Relaxed structures from a DFT study of the 180° domain wall on (10-10) in wurtzite Al0.704Sc0.296N

They can include metastable forms and reference structures, such as a clean host or a free molecule. Learned potentials proposed many of the starting structures, and made any amorphous part.

The alloy with the wall at one place (Al76N108Sc32), relaxed in r2SCAN+rVV10:
216
Lattice="9.9838 0 0.0116 0 9.736 -0.0058 0.0288 1.6093 25.3355" pbc="T T T"
N 2.63 5.616 0.796
N 2.789 2.234 0.893
N 7.671 5.605 0.89
Sc 9.809 5.574 0.933
Al 4.63 5.651 0.879
N 7.784 8.705 0.852
Al 4.676 8.872 0.947
Al 4.697 2.285 0.971
Al 9.671 2.357 1.029
Al 9.684 8.841 0.998
N 7.748 2.483 1.121
N 2.774 8.964 1.124
N 5.233 7.222 1.703
N 5.124 4.024 1.846
Al 7.165 7.184 1.762
N 0.206 0.728 1.882
N 5.192 0.714 1.864
Sc 7.252 0.661 1.897
Al 2.146 0.787 1.891
Sc 2.352 3.922 1.931
Al 7.122 4.085 1.859
N 0.296 3.849 1.955
Sc 2.24 7.235 1.986
N 0.176 7.326 1.982
N 7.8 4.185 3.629
Al 4.638 0.802 3.672
N 2.713 0.916 3.712
Al 9.68 4.02 3.74
N 7.596 7.215 3.689
N 7.856 0.58 3.834
Al 9.711 0.698 3.78
Al 4.686 3.976 3.789
Sc 4.89 7.158 3.754
Al 9.578 7.223 3.781
N 2.842 7.075 3.938
N 2.796 3.987 3.988
N 5.256 2.358 4.494
Sc 7.324 2.399 4.602
N 5.249 9 4.592
N 0.176 2.385 4.664
Al 2.105 2.404 4.727
N 0.26 5.603 4.659
Al 7.216 5.609 4.69
N 0.175 8.808 4.662
Al 7.177 8.819 4.668
Sc 2.257 8.863 4.742
N 5.332 5.42 4.829
Al 2.181 5.564 4.803
Sc 4.65 2.416 6.497
Al 9.711 5.628 6.514
N 7.842 5.724 6.459
N 7.69 8.671 6.49
Al 9.628 8.771 6.484
N 2.52 2.344 6.612
N 7.845 2.435 6.563
Al 9.733 2.399 6.555
Al 4.642 5.547 6.609
N 2.722 5.58 6.633
Sc 4.802 8.812 6.606
N 2.723 8.866 6.761
N 0.313 7.223 7.333
N 0.113 0.686 7.355
Al 2.056 0.72 7.516
Sc 7.386 0.72 7.535
N 5.332 0.802 7.485
N 0.201 4.026 7.543
Al 7.17 7.148 7.486
Al 2.195 7.202 7.516
Al 2.131 4 7.554
N 5.175 4.066 7.602
Sc 7.263 4.08 7.563
N 5.273 7.032 7.568
N 7.673 7.16 9.337
N 2.489 0.744 9.396
Sc 4.684 0.755 9.378
N 2.739 3.993 9.376
Al 4.656 4.038 9.403
Al 4.671 7.118 9.371
N 2.707 7.166 9.376
Sc 9.753 7.161 9.365
Sc 9.816 0.731 9.475
Al 9.685 4.016 9.466
N 7.705 0.722 9.606
N 7.808 4.039 9.554
N 5.325 2.504 10.237
N 5.282 8.692 10.186
Al 2.14 2.436 10.298
Al 7.206 2.426 10.336
Al 2.177 8.771 10.316
Al 7.172 8.751 10.284
N 0.263 2.493 10.387
N 0.332 5.505 10.404
Al 2.21 5.565 10.353
N 5.21 5.59 10.39
Al 7.14 5.612 10.37
N 0.305 8.769 10.493
N 2.711 2.463 12.073
N 7.721 2.51 12.141
N 7.713 8.644 12.1
N 2.717 8.701 12.103
Sc 4.784 2.426 12.213
Al 9.629 2.429 12.18
N 2.755 5.591 12.214
Al 4.661 5.593 12.249
N 7.776 5.624 12.177
Al 9.67 5.59 12.196
Sc 4.784 8.737 12.192
Al 9.63 8.746 12.251
N 0.248 3.991 12.99
Al 2.159 3.97 13.023
Al 7.212 4.06 13.045
N 0.215 7.173 13.135
Al 2.146 7.197 13.051
Al 7.202 7.153 13.11
Sc 7.402 10.436 13.118
Sc 2.231 10.461 13.074
N 5.309 4.115 13.177
N 5.295 7.065 13.192
N 5.178 10.443 13.242
N 9.983 10.464 13.173
N 2.352 3.772 14.911
N 7.413 3.945 14.909
N 2.291 7.371 14.935
Sc 0.231 3.875 15.035
Al 5.412 3.957 15.029
N 7.306 7.342 15.005
Al 5.387 7.238 15.054
Al 0.379 7.27 15.053
N 7.232 10.327 15.128
Al 0.339 10.412 15.121
Al 5.351 10.396 15.102
N 2.273 10.462 15.13
Sc 2.804 5.562 15.828
N 4.935 5.582 15.855
Al 2.868 8.87 15.92
Al 2.893 2.295 15.97
N 4.876 2.317 15.984
Sc 7.827 5.624 15.983
N 9.96 5.687 16.031
N 4.768 8.809 15.987
Al 7.878 8.84 15.969
N 9.77 8.821 15.974
N 9.79 2.162 16.121
Sc 7.732 2.274 16.077
N 2.264 8.945 17.703
N 2.298 2.281 17.834
Al 0.385 8.864 17.787
Al 5.378 8.886 17.823
N 7.276 8.962 17.763
Al 5.345 2.242 17.886
Al 0.398 2.252 17.888
N 2.366 5.448 17.854
Al 0.442 5.538 17.859
Sc 5.259 5.519 17.894
N 7.328 5.394 17.984
N 7.228 2.288 18.071
N 4.68 3.746 18.708
Al 2.824 3.861 18.742
N 9.971 7.206 18.692
Al 2.866 10.411 18.717
N 9.847 3.902 18.788
Sc 7.817 7.239 18.767
Sc 2.787 7.257 18.784
N 4.928 7.359 18.831
N 4.774 10.41 18.792
Al 7.858 10.431 18.825
N 9.77 10.407 18.812
Al 7.923 3.839 18.858
N 2.257 10.215 20.516
Sc 5.316 3.81 20.635
Al 0.404 3.899 20.639
N 2.33 4.017 20.568
Al 0.368 10.383 20.62
N 7.292 10.392 20.645
N 7.396 3.747 20.663
Sc 0.327 7.2 20.746
Al 5.394 7.29 20.668
N 7.325 7.331 20.742
Al 5.378 10.372 20.651
N 2.372 7.169 20.789
N 4.821 5.658 21.432
Sc 2.736 2.235 21.55
Al 2.892 5.555 21.537
Al 7.936 2.197 21.564
N 9.904 2.271 21.582
Sc 7.815 5.527 21.612
Al 2.921 8.77 21.571
N 4.828 8.827 21.622
Al 7.839 8.885 21.64
N 4.801 2.115 21.681
N 9.891 5.383 21.676
N 9.709 8.969 21.665
N 2.244 8.706 23.325
N 7.347 2.12 23.375
N 2.452 5.512 23.446
Al 0.375 8.805 23.397
Al 5.418 2.166 23.466
Al 0.349 2.359 23.485
N 2.215 2.441 23.505
Al 0.46 5.486 23.466
Sc 5.199 5.607 23.463
N 7.234 5.684 23.544
N 7.302 8.812 23.467
Al 5.389 8.866 23.48
N 9.812 7.159 24.177
Al 2.843 7.21 24.26
Al 7.867 7.228 24.329
Al 7.946 10.349 24.321
N 4.933 3.759 24.412
Al 2.928 3.89 24.369
Sc 7.697 3.922 24.413
N 9.845 3.946 24.442
N 4.74 7.36 24.367
Sc 2.684 10.422 24.417
N 4.828 10.408 24.398
N 9.941 10.416 24.399

The alloy with the wall at one place (Al76N108Sc32), relaxed in r2SCAN+rVV10:
216
Lattice="9.9838 0 -0.0078 0 9.736 -0.0025 -0.0204 1.6178 25.3101" pbc="T T T"
N 7.766 8.786 0.786
N 2.7 2.529 0.895
N 7.728 2.483 0.888
N 2.509 8.68 0.896
Sc 9.875 8.775 0.924
Al 4.615 2.391 0.971
Al 9.645 2.406 0.98
N 7.832 5.484 0.96
Al 9.736 5.534 1.018
Al 4.52 8.8 0.983
N 2.682 5.6 1.147
Al 4.571 5.576 1.064
N 5.04 0.717 1.765
Sc 7.203 0.71 1.783
Al 7.145 3.996 1.839
Sc 2.205 0.772 1.863
N 0.249 3.954 1.895
Al 2.13 4.009 1.897
N 5.233 3.97 1.907
N 5.071 7.21 1.908
Sc 7.194 7.176 1.889
N 0.083 0.836 1.955
N 0.23 7.039 2.039
Al 2.134 7.141 2.002
N 7.736 4.117 3.646
Al 9.628 4.01 3.706
N 2.742 4.087 3.669
N 2.695 0.573 3.821
Sc 4.753 0.663 3.806
Al 9.575 0.686 3.783
Al 4.63 4.034 3.752
Al 4.6 7.138 3.773
Al 9.652 7.136 3.834
N 2.686 7.196 3.84
N 7.636 0.572 3.851
N 7.784 7.146 3.89
N 0.082 2.357 4.574
N 5.307 8.618 4.631
Sc 2.226 2.362 4.687
Sc 7.21 2.432 4.712
N 0.239 5.543 4.744
Al 2.148 5.557 4.685
N 5.23 5.577 4.686
Al 7.14 5.589 4.697
Al 7.178 8.685 4.725
N 0.172 8.797 4.703
Al 2.085 8.791 4.712
N 5.036 2.499 4.791
N 2.8 5.403 6.463
Al 4.681 5.493 6.548
N 7.678 5.525 6.537
Al 9.574 8.72 6.547
N 2.654 8.903 6.5
Al 4.56 2.406 6.635
Sc 9.806 2.403 6.636
N 7.77 2.517 6.649
Al 9.591 5.589 6.553
N 7.647 8.638 6.558
Sc 4.738 8.776 6.575
N 2.572 2.306 6.738
N 0.13 0.514 7.52
Al 2.075 0.636 7.52
Sc 7.255 0.743 7.484
N 5.187 0.848 7.455
Al 2.17 3.976 7.531
N 5.212 3.951 7.531
Al 7.115 4.005 7.527
Sc 2.182 7.149 7.451
Al 7.13 7.067 7.497
N 0.103 7.169 7.495
N 0.297 4.192 7.589
N 5.204 7.014 7.587
Al 9.63 0.691 9.326
N 2.794 3.815 9.299
N 7.708 4 9.339
Al 9.612 4.061 9.332
N 7.713 7.009 9.298
Al 9.599 7.107 9.349
N 2.544 0.654 9.364
Al 4.666 3.932 9.367
Al 4.669 7.195 9.413
N 2.773 7.342 9.398
Sc 4.662 0.731 9.452
N 7.745 0.84 9.459
N 0.149 2.371 9.992
Al 2.039 2.311 10.119
Al 7.075 5.516 10.227
Al 7.237 2.43 10.269
N 5.34 2.472 10.342
N 0.189 5.583 10.349
Sc 2.333 5.573 10.326
N 5.077 5.561 10.272
N 0.032 8.784 10.306
Al 2.041 8.814 10.26
N 5.259 8.709 10.358
Sc 7.379 8.788 10.351
N 2.108 2.313 11.978
Sc 0.019 2.345 12.096
N 7.169 5.435 12.099
N 2.178 8.727 12.121
Al 5.426 2.366 12.195
N 7.465 2.373 12.204
Al 5.258 5.547 12.171
Al 5.319 8.854 12.246
Al 0.321 5.656 12.268
Al 0.265 8.772 12.257
N 2.223 5.707 12.365
N 7.207 8.954 12.398
N 4.787 3.923 13
Sc 2.698 3.894 13.11
Al 7.843 4.009 13.122
N 4.778 7.202 13.075
Al 2.832 7.275 13.119
Sc 2.689 10.456 13.089
N 4.803 10.524 13.057
N 9.755 4.108 13.189
Sc 7.689 7.13 13.15
N 9.749 7.214 13.157
N 9.742 10.324 13.226
Al 7.819 10.503 13.193
Al 5.251 7.201 14.942
N 2.206 7.416 14.908
Al 5.276 10.504 14.932
N 7.163 10.674 14.94
Al 0.269 3.927 15.032
Sc 5.287 3.922 14.988
N 7.395 3.999 14.97
Al 0.327 7.293 14.984
N 2.165 3.776 15.1
N 7.149 7.054 15.113
Al 0.315 10.451 15.062
N 2.187 10.483 15.144
N 4.723 8.861 15.678
N 4.623 5.666 15.793
N 9.705 2.314 15.934
Al 7.809 2.407 15.917
Al 7.89 5.547 15.94
Sc 2.58 5.621 15.916
N 9.872 5.625 15.909
Al 2.802 8.89 15.883
Sc 7.701 8.881 15.891
N 4.657 2.2 16.034
Al 2.769 2.277 16.044
N 9.801 8.852 15.967
N 7.157 2.463 17.7
N 7.286 5.472 17.723
Al 0.328 2.338 17.767
Al 5.263 2.337 17.834
Sc 5.197 5.518 17.762
Al 0.333 5.574 17.794
Al 0.421 8.865 17.781
N 2.393 8.859 17.819
Sc 5.054 8.926 17.759
N 7.112 8.892 17.819
N 2.217 2.35 17.863
N 2.253 5.555 17.993
N 9.684 3.95 18.55
N 9.857 7.233 18.593
Al 7.789 3.946 18.668
N 4.675 7.197 18.731
Sc 7.766 7.204 18.72
N 9.858 10.458 18.738
N 4.69 3.821 18.826
Al 2.803 3.906 18.812
Al 2.779 7.199 18.796
Al 2.783 10.535 18.812
Sc 7.745 10.537 18.785
N 4.701 10.624 18.89
Sc 0.205 3.917 20.59
N 2.279 3.902 20.629
Al 5.309 3.874 20.619
N 7.286 3.924 20.569
Al 0.327 10.486 20.638
N 2.223 10.511 20.63
Sc 0.259 7.224 20.652
N 2.384 7.221 20.672
Sc 5.209 7.226 20.669
Al 5.273 10.545 20.691
N 7.366 7.215 20.78
N 7.166 10.493 20.773
N 4.69 5.416 21.472
Al 2.815 5.499 21.504
Al 2.798 8.921 21.513
N 4.654 9.003 21.518
N 9.656 2.236 21.606
Al 2.834 2.348 21.585
Al 7.763 2.33 21.617
N 4.747 2.359 21.65
Al 7.786 5.522 21.574
Al 7.807 8.911 21.592
N 9.71 8.965 21.572
N 9.674 5.554 21.702
N 2.263 5.43 23.32
N 2.241 8.984 23.306
Al 0.316 2.347 23.399
N 2.202 2.356 23.41
N 7.255 5.42 23.356
Al 0.349 8.917 23.357
N 7.283 8.956 23.381
Al 5.298 2.338 23.503
N 7.215 2.358 23.456
Al 0.361 5.493 23.454
Sc 5.186 5.51 23.467
Sc 5.2 8.912 23.499
Al 7.866 10.495 24.24
N 9.773 10.478 24.179
Al 2.776 3.918 24.313
Al 7.824 3.938 24.314
Sc 7.838 7.18 24.257
Al 2.717 10.503 24.294
N 4.677 3.821 24.427
N 9.763 3.925 24.358
N 0.052 7.22 24.375
Sc 2.52 7.22 24.393
N 4.609 10.6 24.444
N 4.702 7.207 24.514

The alloy with the wall at one place (Al76N108Sc32), relaxed in r2SCAN+rVV10:
216
Lattice="9.9839 0 0 0 9.736 0 -0.0401 1.6113 25.3105" pbc="T T T"
N 7.772 8.793 0.788
N 2.705 2.533 0.892
N 7.732 2.486 0.89
N 2.515 8.688 0.898
Sc 9.881 8.782 0.933
Al 4.621 2.396 0.969
Al 9.65 2.41 0.989
N 7.837 5.488 0.961
Al 9.74 5.54 1.027
Al 4.527 8.805 0.983
N 2.686 5.605 1.143
Al 4.575 5.58 1.056
N 5.046 0.723 1.766
Sc 7.209 0.715 1.787
Al 7.151 4.001 1.839
Sc 2.213 0.78 1.865
N 0.252 3.959 1.896
Al 2.133 4.013 1.891
N 5.239 3.977 1.897
N 5.077 7.212 1.898
Sc 7.2 7.181 1.889
N 0.092 0.842 1.958
N 0.237 7.046 2.039
Al 2.14 7.147 1.999
N 7.741 4.121 3.648
Al 4.636 4.045 3.739
Al 9.634 4.016 3.718
N 2.746 4.093 3.66
N 2.703 0.588 3.825
Sc 4.762 0.675 3.808
Al 9.588 0.696 3.794
Al 4.608 7.141 3.762
Al 9.661 7.144 3.845
N 2.693 7.204 3.838
N 7.652 0.582 3.855
N 7.796 7.149 3.889
N 0.096 2.364 4.58
N 5.329 8.62 4.602
Sc 2.237 2.377 4.691
Sc 7.214 2.437 4.715
N 0.239 5.552 4.743
Al 2.145 5.562 4.672
N 5.234 5.584 4.679
Al 7.144 5.595 4.693
Al 7.197 8.692 4.72
N 0.184 8.808 4.714
Al 2.095 8.802 4.707
N 5.049 2.52 4.773
N 2.794 5.39 6.445
Al 4.669 5.486 6.537
N 7.678 5.533 6.542
Sc 4.762 8.772 6.543
N 2.686 8.914 6.491
Al 4.582 2.422 6.619
Al 9.588 5.595 6.568
N 7.67 8.633 6.556
Al 9.603 8.722 6.579
N 2.624 2.318 6.745
Sc 9.798 2.385 6.65
N 7.775 2.52 6.656
N 5.217 0.844 7.358
Sc 2.227 7.15 7.425
Al 2.158 0.651 7.496
Sc 7.303 0.736 7.487
Al 2.163 3.977 7.498
N 5.192 3.96 7.521
Al 7.123 4.009 7.511
N 0.266 4.166 7.534
Al 7.136 7.072 7.475
N 0.105 7.163 7.495
N 0.185 0.513 7.56
N 5.155 7.011 7.561
Al 0.363 0.656 9.433
N 2.386 0.678 9.415
Sc 5.036 0.744 9.406
N 2.213 3.87 9.368
Al 0.307 3.987 9.391
Al 5.308 3.996 9.438
N 7.243 3.976 9.405
N 7.253 7.05 9.366
Al 0.257 7.223 9.421
N 2.16 7.308 9.44
N 7.123 0.829 9.501
Al 5.326 7.094 9.451
N 9.678 2.321 10.065
Al 7.79 2.384 10.238
Al 2.793 2.363 10.277
Al 7.835 5.516 10.295
N 4.788 5.558 10.34
N 4.689 2.505 10.393
Sc 2.719 5.591 10.367
N 9.777 5.579 10.369
N 4.74 8.643 10.396
Al 2.81 8.773 10.352
Sc 7.697 8.833 10.354
N 9.794 8.84 10.376
N 2.124 2.314 12.009
Sc 0.086 2.329 12.127
Al 5.396 2.367 12.143
N 7.225 5.447 12.087
Al 5.329 5.542 12.144
N 2.238 8.73 12.142
N 7.398 2.369 12.156
Al 0.331 8.777 12.225
Al 5.267 8.837 12.23
Al 0.295 5.651 12.262
N 2.17 5.708 12.345
N 7.14 8.954 12.328
N 4.822 3.937 13.007
Sc 2.72 3.921 13.125
Al 7.829 3.987 13.117
Al 2.836 7.248 13.142
N 4.792 7.173 13.089
Sc 7.686 7.16 13.145
Sc 2.703 10.456 13.144
N 4.798 10.525 13.062
N 9.744 4.091 13.199
N 9.753 7.231 13.154
N 9.732 10.309 13.233
Al 7.787 10.494 13.157
Al 5.256 7.188 14.947
N 2.204 7.4 14.92
Al 5.281 10.496 14.928
N 7.168 10.659 14.924
Al 0.265 3.918 15.031
Sc 5.296 3.914 14.993
N 7.398 3.988 14.97
Al 0.323 7.287 14.978
N 2.165 3.768 15.1
N 7.155 7.052 15.11
Al 0.299 10.439 15.066
N 2.173 10.47 15.172
N 4.721 8.853 15.679
N 4.622 5.657 15.804
N 9.703 2.306 15.944
Al 7.809 2.394 15.912
Al 7.893 5.54 15.935
Sc 2.579 5.611 15.932
N 9.873 5.617 15.915
Al 2.801 8.877 15.895
Sc 7.702 8.875 15.898
N 4.657 2.188 16.035
N 9.798 8.841 15.98
Al 2.769 2.27 16.052
N 7.157 2.455 17.697
N 7.29 5.466 17.72
Al 0.328 2.331 17.769
Al 5.263 2.33 17.834
Sc 5.202 5.512 17.768
Al 0.328 5.568 17.796
Al 0.421 8.857 17.785
N 2.393 8.851 17.827
Sc 5.053 8.921 17.761
N 7.112 8.887 17.824
N 2.217 2.347 17.869
N 2.249 5.549 18.002
N 9.683 3.943 18.559
N 9.856 7.227 18.604
Al 7.79 3.939 18.665
N 4.677 7.192 18.734
Sc 7.766 7.197 18.723
N 9.859 10.452 18.748
N 4.692 3.814 18.828
Al 2.804 3.901 18.817
Al 2.78 7.193 18.803
Al 2.784 10.53 18.817
Sc 7.746 10.532 18.788
N 4.701 10.619 18.892
Sc 0.206 3.914 20.59
N 2.28 3.898 20.632
Al 5.311 3.87 20.619
N 7.287 3.921 20.568
Al 0.328 10.483 20.64
N 2.224 10.508 20.633
Sc 0.26 7.222 20.655
N 2.385 7.218 20.677
Sc 5.211 7.224 20.672
Al 5.275 10.542 20.693
N 7.367 7.212 20.782
N 7.168 10.491 20.775
N 4.692 5.412 21.471
Al 2.817 5.496 21.506
Al 2.8 8.919 21.516
N 4.655 9.001 21.52
N 9.658 2.235 21.615
Al 2.836 2.345 21.587
Al 7.765 2.329 21.618
Al 7.788 5.519 21.575
Al 7.809 8.909 21.594
N 9.712 8.963 21.581
N 4.749 2.356 21.651
N 9.675 5.551 21.711
N 2.264 5.429 23.32
N 2.244 8.986 23.309
Al 0.318 2.348 23.399
N 2.204 2.356 23.411
N 7.259 5.42 23.357
Al 0.351 8.917 23.359
N 7.287 8.956 23.384
Al 5.301 2.339 23.504
N 7.218 2.358 23.457
Al 0.363 5.492 23.455
Sc 5.19 5.509 23.466
Sc 5.204 8.914 23.5
Al 7.87 10.496 24.242
N 9.776 10.479 24.188
Al 2.779 3.919 24.312
Al 7.828 3.938 24.315
Sc 7.842 7.179 24.258
Al 2.72 10.504 24.295
N 4.68 3.821 24.426
N 9.766 3.925 24.367
N 0.056 7.22 24.375
Sc 2.523 7.22 24.39
N 4.612 10.602 24.444
N 4.704 7.207 24.507

The alloy with the wall at one place (Al76N108Sc32), relaxed in r2SCAN+rVV10:
216
Lattice="9.9839 0 0 0 9.736 0 -0.0401 1.6113 25.3105" pbc="T T T"
N 7.773 8.783 0.788
N 2.708 2.527 0.9
N 7.734 2.483 0.89
N 2.516 8.679 0.901
Sc 9.881 8.771 0.934
Al 4.624 2.39 0.974
Al 9.651 2.405 0.988
N 7.838 5.484 0.965
Al 9.742 5.534 1.029
Al 4.529 8.799 0.986
N 2.69 5.6 1.15
Al 4.578 5.576 1.065
N 5.052 0.716 1.766
Sc 7.214 0.709 1.784
Al 7.154 3.996 1.842
Sc 2.21 0.771 1.865
N 0.256 3.954 1.896
Al 2.137 4.009 1.897
N 5.242 3.97 1.906
N 5.08 7.209 1.908
Sc 7.203 7.175 1.896
N 0.088 0.833 1.954
N 0.238 7.038 2.046
Al 2.142 7.141 2.006
N 7.746 4.116 3.649
Al 4.639 4.037 3.748
Al 9.638 4.008 3.715
N 2.752 4.089 3.667
N 2.707 0.571 3.821
Sc 4.764 0.66 3.806
Al 9.586 0.686 3.791
Al 4.61 7.136 3.772
N 2.696 7.197 3.843
N 7.648 0.571 3.853
N 7.797 7.144 3.897
Al 9.663 7.135 3.851
N 0.105 2.355 4.565
N 5.322 8.614 4.627
Sc 2.248 2.362 4.686
Sc 7.211 2.431 4.711
Al 2.156 5.556 4.685
N 5.243 5.577 4.683
Al 7.155 5.587 4.705
Al 7.193 8.684 4.73
N 0.183 8.8 4.712
Al 2.096 8.793 4.715
N 5.039 2.501 4.784
N 0.248 5.538 4.755
N 2.808 5.4 6.458
Al 4.691 5.492 6.539
N 7.693 5.524 6.547
N 2.666 8.91 6.503
Al 4.575 2.409 6.628
Sc 9.819 2.401 6.626
N 7.787 2.52 6.639
Al 9.603 5.582 6.578
N 7.662 8.636 6.562
Al 9.587 8.724 6.567
Sc 4.755 8.771 6.567
N 2.586 2.305 6.74
N 5.224 0.846 7.421
Sc 2.196 7.148 7.447
N 0.127 0.529 7.546
Al 2.074 0.638 7.524
Sc 7.299 0.747 7.49
Al 2.179 3.976 7.531
N 5.228 3.956 7.521
Al 7.132 4 7.536
Al 7.148 7.066 7.506
N 0.117 7.168 7.503
N 0.302 4.169 7.607
N 5.218 7.008 7.583
N 2.806 3.855 9.29
Al 4.683 3.967 9.35
N 7.728 7.028 9.312
N 2.556 0.652 9.355
Sc 4.659 0.719 9.388
Al 9.671 0.704 9.387
N 7.709 3.972 9.351
Al 9.621 4.016 9.362
Al 9.614 7.134 9.363
Al 4.681 7.161 9.401
N 2.779 7.313 9.389
N 7.766 0.849 9.476
N 0.24 2.369 10.126
Al 2.127 2.322 10.16
Al 7.166 2.419 10.306
N 5.287 2.46 10.299
Al 7.12 5.512 10.267
N 0.174 5.577 10.339
Sc 2.256 5.574 10.328
N 5.17 5.562 10.31
N 0.121 8.787 10.337
Al 2.086 8.806 10.294
Sc 7.3 8.8 10.346
N 5.232 8.703 10.35
N 2.744 2.341 11.934
Al 4.651 2.379 12.043
N 7.731 5.415 12.054
N 2.724 8.7 12.068
Al 4.636 8.736 12.144
Sc 9.71 2.329 12.18
N 7.606 2.368 12.162
Al 9.626 5.544 12.165
Al 4.687 5.651 12.172
Al 9.659 8.873 12.242
N 2.807 5.751 12.298
N 7.784 9.018 12.335
Al 7.113 3.947 13.031
N 5.123 3.965 12.957
N 5.03 10.472 13.014
Sc 2.35 3.967 13.125
N 0.063 7.194 13.078
N 5.255 7.213 13.056
Sc 7.371 7.161 13.109
Al 2.077 7.264 13.064
Sc 2.427 10.421 13.135
Al 7.04 10.558 13.054
N 0.242 4.069 13.169
N 0.305 10.358 13.185
N 7.307 4 14.936
Al 5.288 7.219 14.946
N 2.13 7.426 14.93
N 7.099 10.682 14.915
Sc 5.161 3.926 15.019
Al 0.247 7.283 15.017
Al 5.211 10.493 14.977
Al 0.315 3.927 15.053
N 7.224 7.086 15.137
Al 0.364 10.464 15.073
N 2.26 3.801 15.178
N 2.24 10.49 15.237
N 4.702 8.841 15.69
N 4.635 5.716 15.811
N 9.699 2.325 15.923
Al 7.78 2.417 15.864
Al 7.865 5.521 15.915
N 9.845 5.6 15.913
Sc 2.6 5.671 15.943
Al 2.799 8.869 15.906
Sc 7.708 8.931 15.874
N 9.79 8.881 15.968
N 4.657 2.188 16.076
Al 2.788 2.279 16.112
N 7.17 2.457 17.685
N 7.285 5.463 17.715
Al 0.316 2.337 17.772
Sc 5.205 5.521 17.777
Al 0.323 5.568 17.794
N 2.388 8.847 17.838
Al 0.417 8.868 17.783
Sc 5.056 8.923 17.77
N 7.11 8.901 17.812
Al 5.281 2.333 17.856
N 2.203 2.35 17.903
N 2.246 5.558 18.009
N 9.682 3.949 18.562
N 9.85 7.233 18.588
Al 7.789 3.941 18.662
N 4.678 7.197 18.746
Sc 7.763 7.205 18.7
N 9.855 10.456 18.748
N 4.692 3.819 18.833
Al 2.802 3.909 18.827
Al 2.778 7.197 18.817
Al 2.782 10.53 18.829
Sc 7.745 10.536 18.787
N 4.702 10.621 18.903
Sc 0.208 3.915 20.593
N 2.282 3.903 20.642
Al 5.311 3.873 20.626
N 7.287 3.921 20.568
Sc 0.249 7.222 20.647
Al 0.328 10.484 20.643
N 2.224 10.507 20.642
N 2.376 7.219 20.686
Sc 5.223 7.226 20.679
Al 5.276 10.542 20.701
N 7.378 7.213 20.77
N 7.168 10.491 20.778
N 4.693 5.417 21.477
Al 2.817 5.501 21.514
Al 2.798 8.917 21.522
N 4.655 8.999 21.526
N 9.658 2.235 21.617
Al 2.836 2.346 21.593
Al 7.766 2.329 21.62
Al 7.791 5.52 21.572
Al 7.812 8.909 21.592
N 9.714 8.963 21.582
N 4.749 2.358 21.656
N 9.678 5.552 21.712
N 2.267 5.429 23.328
N 2.245 8.983 23.315
Al 0.32 2.346 23.402
N 2.206 2.355 23.417
N 7.26 5.42 23.356
Al 0.353 8.914 23.36
N 7.288 8.953 23.383
Al 5.303 2.337 23.508
N 7.219 2.356 23.46
Al 0.365 5.492 23.457
Sc 5.191 5.509 23.471
Sc 5.205 8.911 23.505
Al 7.871 10.493 24.242
N 9.777 10.476 24.189
Al 2.781 3.917 24.318
Al 7.829 3.938 24.315
Sc 7.843 7.178 24.261
Al 2.722 10.502 24.299
N 4.682 3.82 24.431
N 9.767 3.925 24.368
N 0.057 7.219 24.378
Sc 2.525 7.219 24.397
N 4.614 10.599 24.448
N 4.708 7.206 24.516
